Relaxed structures: Cmc21 Bi2GeO5(100) on Cmc21 Ge2ON2(110)

1 cell of Bi2GeO5(100) on 1 of Ge2ON2(110), with [001] along [001]; the film is strained by −0.3% and −4.6% in the plane and +1.9% along its normal. The learned potential PET-MAD placed the film on the substrate, for up to three pairs of terminations. DFT then relaxed up to 6 Å on each side of the interface, with the rest of the substrate held and the rest of the film rigid, and the same atoms of each slab alone.

The interface (12 Bi, 22 Ge, 16 N and 38 O atoms), relaxed in r2SCAN+rVV10:
88
Lattice="5.1091 0 0 0 5.4668 0 0 0 57.6" pbc="T T F"
N 0.735 2.428 7.233
Ge 2.362 2.766 7.66
O 3.079 4.341 7.67
N 3.353 1.556 8.507
Ge 0.048 1.735 8.738
Ge 2.573 5.447 8.985
N 0.78 0.107 9.241
O 0.376 2.779 10.155
Ge 0.019 4.463 10.492
N 3.333 4.806 10.511
N 0.777 4.809 12.121
Ge 2.571 5.132 12.147
O 3.016 1.32 12.552
N 3.332 4.025 13.391
Ge 0.016 4.192 13.668
Ge 2.571 2.423 13.851
N 0.777 2.591 14.128
O 0.462 5.295 14.966
Ge 0.016 1.484 15.372
N 3.332 1.806 15.398
N 0.777 1.789 17.01
Ge 2.571 2.111 17.036
O 3.016 3.766 17.441
N 3.332 1.004 18.28
Ge 0.016 1.171 18.557
Ge 2.571 4.87 18.74
N 0.777 5.037 19.017
O 0.462 2.275 19.855
Ge 0.016 3.93 20.261
N 3.334 4.259 20.286
N 0.779 4.236 21.9
Ge 2.572 4.568 21.92
O 3 0.756 22.328
N 3.332 3.458 23.156
Ge 0.014 3.596 23.433
Ge 2.583 1.855 23.642
N 0.79 2.011 23.916
O 0.433 4.677 24.769
Ge 5.094 0.877 25.101
N 3.346 1.308 25.189
O 0.639 1.075 26.754
Bi 2.643 1.691 27.24
O 3.3 5.262 27.648
Bi 0.064 4.863 28.539
O 1.051 1.115 29.343
O 4.038 5.142 30.304
O 1.546 3.474 30.667
O 4.08 2.372 30.786
Ge 0.675 1.892 30.863
Ge 3.221 3.878 31.135
O 0.984 1.214 32.432
O 3.222 4.273 32.823
Bi 3.219 1.303 33.65
Bi 0.666 4.28 33.652
O 2.004 0.027 34.953
O 4.559 0.092 34.954
O 2.004 2.761 34.978
O 4.558 2.822 34.978
Bi 0.666 1.544 36.281
Bi 3.22 4.039 36.28
O 3.529 1.818 37.412
O 0.973 3.769 37.407
O 1.524 0.611 38.961
Ge 3.245 1.094 38.96
Ge 0.691 4.489 38.957
O 4.078 4.973 38.958
O 3.527 1.817 40.509
O 0.973 3.764 40.505
Bi 0.666 1.547 41.637
Bi 3.219 4.037 41.635
O 2.004 2.76 42.938
O 4.559 2.825 42.938
O 2.004 0.027 42.962
O 4.558 0.088 42.962
Bi 3.22 1.305 44.264
Bi 0.666 4.278 44.265
O 0.807 1.282 45.256
O 3.361 4.311 45.257
Ge 0.705 1.726 46.936
Ge 3.258 3.868 46.937
O 4.176 2.347 47.274
O 1.621 3.248 47.277
O 1.335 0.498 47.975
O 3.891 5.094 47.976
Bi 3.049 1.136 49.534
Bi 0.492 4.46 49.537
O 4.954 0.784 50.331
O 2.4 4.814 50.333

The strained slab of Cmc21 Bi2GeO5(100) alone (12 Bi, 6 Ge and 30 O atoms), relaxed in r2SCAN+rVV10:
48
Lattice="5.1091 0 0 0 5.4668 0 0 0 38.4" pbc="T T F"
O 4.554 0.822 7.685
O 2 4.803 7.677
Bi 3.99 4.343 8.146
Bi 1.436 1.278 8.155
O 1.134 0.749 10.119
O 3.689 4.849 10.115
O 4.013 2.241 11.193
O 1.459 3.358 11.19
Ge 0.613 1.803 11.393
Ge 3.167 3.797 11.39
O 0.829 1.167 12.99
O 3.383 4.434 12.987
Bi 3.211 1.31 14.032
Bi 0.657 4.287 14.034
O 1.995 0.034 15.335
O 4.55 0.098 15.336
O 1.995 2.767 15.36
O 4.55 2.828 15.36
Bi 0.657 1.551 16.663
Bi 3.212 4.045 16.662
O 3.52 1.825 17.794
O 0.964 3.775 17.789
O 1.515 0.617 19.342
Ge 3.236 1.101 19.342
Ge 0.682 4.495 19.339
O 4.07 4.979 19.34
O 3.519 1.823 20.891
O 0.964 3.77 20.887
Bi 0.657 1.553 22.019
Bi 3.211 4.043 22.017
O 1.995 0.034 23.344
O 4.55 0.095 23.344
O 1.995 2.767 23.32
O 4.55 2.831 23.32
Bi 3.212 1.312 24.646
Bi 0.657 4.284 24.647
O 0.798 1.289 25.638
O 3.352 4.317 25.639
Ge 0.696 1.733 27.318
Ge 3.25 3.874 27.319
O 4.167 2.353 27.656
O 1.612 3.254 27.659
O 1.327 0.504 28.357
O 3.882 5.101 28.358
Bi 3.04 1.142 29.916
Bi 0.484 4.467 29.919
O 4.945 0.791 30.713
O 2.391 4.821 30.715
